Relaxed crystal structures

AgTa2F12 (P-1), relaxed in r2SCAN+rVV10:
{"group": "P-1", "cell": {"a": 4.975, "b": 5.417, "c": 8.782, "alpha": 76.56, "beta": 88.59, "gamma": 65.63}, "sites": [["Ag", "1a", 0, 0, 0], ["Ta", "2i", 0.2335, 0.5262, 0.7218], ["F", "2i", 0.1669, 0.2461, 0.2743], ["F", "2i", 0.1995, 0.2797, 0.9252], ["F", "2i", 0.18, 0.2804, 0.6236], ["F", "2i", 0.2893, 0.7417, 0.8662], ["F", "2i", 0.2971, 0.7504, 0.545], ["F", "2i", 0.3525, 0.6907, 0.2242]]}

AgF2 (C2/m), relaxed in r2SCAN+rVV10:
{"group": "C2/m", "cell": {"a": 6.907, "b": 3.307, "c": 3.46, "beta": 92.98}, "sites": [["Ag", "2a", 0, 0, 0], ["F", "4i", 0.6482, 0, 0.2483]]}

Cs2AgF6 (I4/mmm), relaxed in r2SCAN+rVV10:
{"group": "I4/mmm", "cell": {"a": 6.16, "c": 9.317}, "sites": [["Ag", "2a", 0, 0, 0], ["Cs", "4d", 0, 0.5, 0.25], ["F", "8h", 0.2211, 0.2211, 0], ["F", "4e", 0, 0, 0.2247]]}

CsAgF5 (Ima2), relaxed in r2SCAN+rVV10:
{"group": "Ima2", "cell": {"a": 12.247, "b": 7.536, "c": 5.502}, "sites": [["Cs", "4a", 0, 0, 0], ["Ag", "4b", 0.25, 0.4207, 0.0761], ["F", "4b", 0.25, 0.553, 0.4056], ["F", "8c", 0.1444, 0.2619, 0.2143], ["F", "8c", 0.1375, 0.5721, -0.0444]]}

Cs2Ag2F9 (C2/m), relaxed in r2SCAN+rVV10:
{"group": "C2/m", "cell": {"a": 9.8, "b": 12.297, "c": 4.845, "beta": 126.1}, "sites": [["Cs", "4g", 0, 0.2483, 0], ["Ag", "4i", 0.2451, 0, 0.0656], ["F", "2a", 0, 0, 0], ["F", "8j", 0.3327, 0.1116, 0.4037], ["F", "8j", 0.1758, 0.1133, -0.2609]]}

AgTaF9 (P1), relaxed in r2SCAN+rVV10:
{"group": "P1", "cell": {"a": 4.875, "b": 4.976, "c": 7.152, "alpha": 85.44, "beta": 104.47, "gamma": 118.81}, "sites": [["Ag", "1a", 0.031, -0.038, 0.189], ["Ta", "1a", 0.2366, 0.6279, -0.1907], ["F", "1a", -0.238, -0.3881, 0.3426], ["F", "1a", 0.4097, -0.0126, 0.3482], ["F", "1a", 0.057, 0.2626, 0.3431], ["F", "1a", 0.3093, 0.3521, -0.0061], ["F", "1a", -0.366, -0.0523, 0.0025], ["F", "1a", 0.0085, -0.3431, 0.0061], ["F", "1a", 0.1933, 0.9614, -0.2946], ["F", "1a", -0.147, 0.3151, -0.3203], ["F", "1a", 0.5086, 0.6356, -0.329]]}

AgBiF9 (P1), relaxed in r2SCAN:
{"group": "P1", "cell": {"a": 5.043, "b": 5.224, "c": 7.496, "alpha": 79.5, "beta": 114.42, "gamma": 118.15}, "sites": [["Ag", "1a", 0.031, -0.038, 0.192], ["Bi", "1a", 0.1428, 0.641, -0.189], ["F", "1a", -0.165, -0.3647, 0.3641], ["F", "1a", 0.4518, 0.0063, 0.3403], ["F", "1a", 0.0931, 0.248, 0.3422], ["F", "1a", 0.2566, 0.3484, 0.0035], ["F", "1a", -0.4128, -0.0578, 0.0164], ["F", "1a", -0.0374, -0.3379, 0.0189], ["F", "1a", 0.0761, 0.9857, -0.2987], ["F", "1a", -0.286, 0.3243, -0.3193], ["F", "1a", 0.409, 0.6505, -0.3226]]}

Cs3Ag3F13 (P-1), relaxed in r2SCAN+rVV10:
{"group": "P-1", "cell": {"a": 10.082, "b": 5.588, "c": 7.237, "alpha": 115.25, "beta": 111.55, "gamma": 77.36}, "sites": [["Cs", "1g", 0, 0.5, 0.5], ["Cs", "2i", 0.3489, 0.7971, 0.5384], ["Ag", "2i", 0.1912, 0.1329, 0.0117], ["Ag", "1e", 0.5, 0.5, 0], ["F", "1a", 0, 0, 0], ["F", "2i", 0.134, 0.5003, 0.1343], ["F", "2i", 0.1027, 0.1091, -0.2811], ["F", "2i", 0.286, 0.1548, 0.3012], ["F", "2i", 0.2615, -0.2349, -0.103], ["F", "2i", 0.4054, 0.2471, 0.0191], ["F", "2i", 0.4418, 0.3314, -0.3069]]}

K3Ag3F13 (P-1), relaxed in r2SCAN:
{"group": "P-1", "cell": {"a": 9.404, "b": 6.142, "c": 6.99, "alpha": 113.58, "beta": 122.87, "gamma": 76.08}, "sites": [["K", "1g", 0, 0.5, 0.5], ["K", "2i", 0.3112, 0.8153, 0.4718], ["Ag", "2i", 0.2011, 0.1297, 0.0062], ["Ag", "1e", 0.5, 0.5, 0], ["F", "1a", 0, 0, 0], ["F", "2i", 0.1519, 0.418, 0.2061], ["F", "2i", 0.0315, 0.1983, -0.2823], ["F", "2i", 0.3748, 0.0449, 0.2835], ["F", "2i", 0.2509, -0.1694, -0.1893], ["F", "2i", 0.4404, 0.4266, 0.1918], ["F", "2i", 0.3194, 0.3025, -0.2807]]}

Cs3Ag3F13 (P1), relaxed in r2SCAN:
{"group": "P1", "cell": {"a": 10.86, "b": 5.651, "c": 6.314, "alpha": 92.03, "beta": 104.5, "gamma": 87.42}, "sites": [["Cs", "1a", -0.01, 0.5, 0.5], ["Cs", "1a", 0.3409, -0.0512, 0.6761], ["Cs", "1a", 0.6683, 0.031, 0.3164], ["Ag", "1a", 0.2974, 0.4874, 0.1723], ["Ag", "1a", 0.022, 0.0105, 0.0226], ["Ag", "1a", 0.7193, 0.5401, -0.1673], ["F", "1a", 0.4183, 0.7603, 0.1828], ["F", "1a", 0.4133, 0.2575, 0.0915], ["F", "1a", 0.3693, 0.4267, -0.524], ["F", "1a", 0.1783, 0.714, 0.2542], ["F", "1a", 0.2227, 0.5409, -0.1315], ["F", "1a", 0.1437, 0.2373, 0.189], ["F", "1a", 0.0873, 0.0352, -0.2308], ["F", "1a", -0.0489, -0.0064, 0.2725], ["F", "1a", -0.0897, -0.2292, -0.1288], ["F", "1a", 0.6931, 0.5555, 0.5228], ["F", "1a", 0.6141, 0.8233, -0.1638], ["F", "1a", 0.7445, 0.5131, 0.1421], ["F", "1a", 0.825, 0.2592, -0.1778]]}

K3Ag3F13 (P1), relaxed in r2SCAN+rVV10:
{"group": "P1", "cell": {"a": 9.968, "b": 5.349, "c": 5.743, "alpha": 90.73, "beta": 105.29, "gamma": 87.62}, "sites": [["K", "1a", -0.01, 0.5, 0.5], ["K", "1a", 0.3485, -0.0234, 0.7034], ["K", "1a", 0.6656, 0.0713, 0.3094], ["Ag", "1a", 0.3119, 0.5234, 0.2054], ["Ag", "1a", 0.0261, 0.0246, 0.0247], ["Ag", "1a", 0.7073, 0.549, -0.192], ["F", "1a", 0.4069, 0.8616, 0.2102], ["F", "1a", 0.4348, 0.3322, 0.0591], ["F", "1a", 0.4146, 0.4151, 0.5217], ["F", "1a", 0.1873, 0.7169, 0.3488], ["F", "1a", 0.204, 0.6224, -0.1094], ["F", "1a", 0.153, 0.2428, 0.2466], ["F", "1a", 0.1099, 0.1103, -0.2262], ["F", "1a", -0.0663, -0.0377, 0.272], ["F", "1a", -0.088, -0.2115, -0.1829], ["F", "1a", 0.6535, 0.6296, 0.4745], ["F", "1a", 0.607, 0.8417, -0.1181], ["F", "1a", 0.7704, 0.4527, 0.1395], ["F", "1a", 0.8127, 0.2665, -0.2726]]}

AgTaF9 (P1), relaxed in r2SCAN:
{"group": "P1", "cell": {"a": 5.013, "b": 5.145, "c": 7.276, "alpha": 85.43, "beta": 105.07, "gamma": 118.77}, "sites": [["Ag", "1a", 0.031, -0.038, 0.185], ["Ta", "1a", 0.2327, 0.6288, -0.1862], ["F", "1a", -0.22, -0.3845, 0.335], ["F", "1a", 0.4104, 0.0056, 0.3417], ["F", "1a", 0.0455, 0.2461, 0.3368], ["F", "1a", 0.2909, 0.3531, -0.0076], ["F", "1a", -0.3678, -0.0686, 0.0024], ["F", "1a", 0.0199, -0.3305, 0.0077], ["F", "1a", 0.1959, 0.9549, -0.2873], ["F", "1a", -0.1457, 0.3331, -0.3182], ["F", "1a", 0.4879, 0.6288, -0.3259]]}
